Relaxed surfaces of CaCr2Se4 (P2/m)

Miller indices refer to the conventional cell with roughly a = 6.4 Å, b = 3.8 Å, c = 7.0 Å, beta = 107.8°. A slab's termination, or an adsorbate's site, needn't be the most stable one. Unless it was free, the lattice is the bulk crystal's, which may come from another functional.

A (111) slab (4 Ca, 8 Cr and 16 Se atoms, net moment 24 μB), relaxed in r2SCAN:
28
Lattice="7.4287 0 0 0.1246 7.9111 0 0 0 23.5281" pbc="T T F"
Se 3.831 7.355 7.323
Se 0.157 7.485 7.493
Ca 2.041 1.747 7.644
Se 0.118 4.039 7.8
Cr 5.682 5.806 7.837
Se 3.837 4.036 7.862
Cr 1.982 5.777 7.886
Ca 7.39 0.038 10.3
Se 1.93 5.695 10.343
Se 5.63 5.712 10.303
Cr 3.764 3.972 10.412
Cr 7.485 3.954 10.417
Se 1.916 2.201 10.53
Se 5.586 2.237 10.556
Se 3.712 3.933 12.998
Se 7.471 3.897 12.972
Cr 1.864 2.162 13.116
Cr 5.572 2.18 13.111
Se 3.698 0.438 13.185
Se 7.427 0.421 13.225
Ca 5.667 6.095 13.228
Cr 3.646 0.357 15.642
Cr 7.374 0.328 15.691
Se 1.791 2.097 15.666
Se 5.51 2.095 15.728
Ca 3.586 4.386 15.884
Se 5.595 6.559 16.035
Se 1.922 6.69 16.205

A (001) slab (4 Ca, 8 Cr and 16 Se atoms, net moment 24 μB), relaxed in r2SCAN:
28
Lattice="6.3939 0 0 0 7.5638 0 0 0 28.2745" pbc="T T F"
Ca 0.029 0 7.974
Se 4.194 0 9.4
Se 1.139 1.941 9.442
Se 4.295 3.782 9.428
Se 1.139 5.622 9.442
Cr 2.102 0 10.837
Cr 5.345 1.921 10.798
Cr 2.207 3.782 10.823
Cr 5.345 5.643 10.798
Se 0.007 0 12.178
Se 3.203 1.887 12.204
Se 0.025 3.782 12.17
Se 3.203 5.676 12.204
Ca 4.3 0 14.141
Ca 4.303 3.782 14.134
Se 2.185 0 16.104
Se 5.4 1.895 16.071
Se 2.202 3.782 16.097
Se 5.4 5.669 16.071
Cr 0.107 3.782 17.438
Cr 0.003 0 17.451
Cr 3.258 1.861 17.477
Cr 3.258 5.702 17.477
Se 4.308 0 18.847
Se 1.071 1.84 18.833
Se 1.071 5.723 18.833
Se 4.409 3.782 18.875
Ca 2.18 3.782 20.301

A (10-1) slab (3 Ca, 6 Cr and 12 Se atoms, net moment 18 μB), relaxed in r2SCAN with the first 7 atoms held:
21
Lattice="3.7819 0 0 0 7.901 0 0 0 28.7037" pbc="T T F"
Se 0 0.466 12.873
Cr 1.891 6.63 13.03
Se 0 4.892 13.187
Se 1.891 6.617 15.593
Ca 0 0.939 15.712
Cr 0 4.889 15.712
Se 1.891 3.161 15.83
Se 0 3.818 7.478
Se 0 0.558 7.854
Cr 1.891 2.262 7.913
Cr 0 0.519 10.343
Ca 0 4.496 10.252
Se 1.891 2.236 10.358
Se 1.891 6.683 10.465
Se 0 4.892 18.227
Cr 1.891 3.163 18.423
Se 0 1.437 18.556
Ca 0 5.617 20.915
Cr 0 1.447 21.058
Se 1.891 3.261 21.074
Se 1.891 7.715 21.613
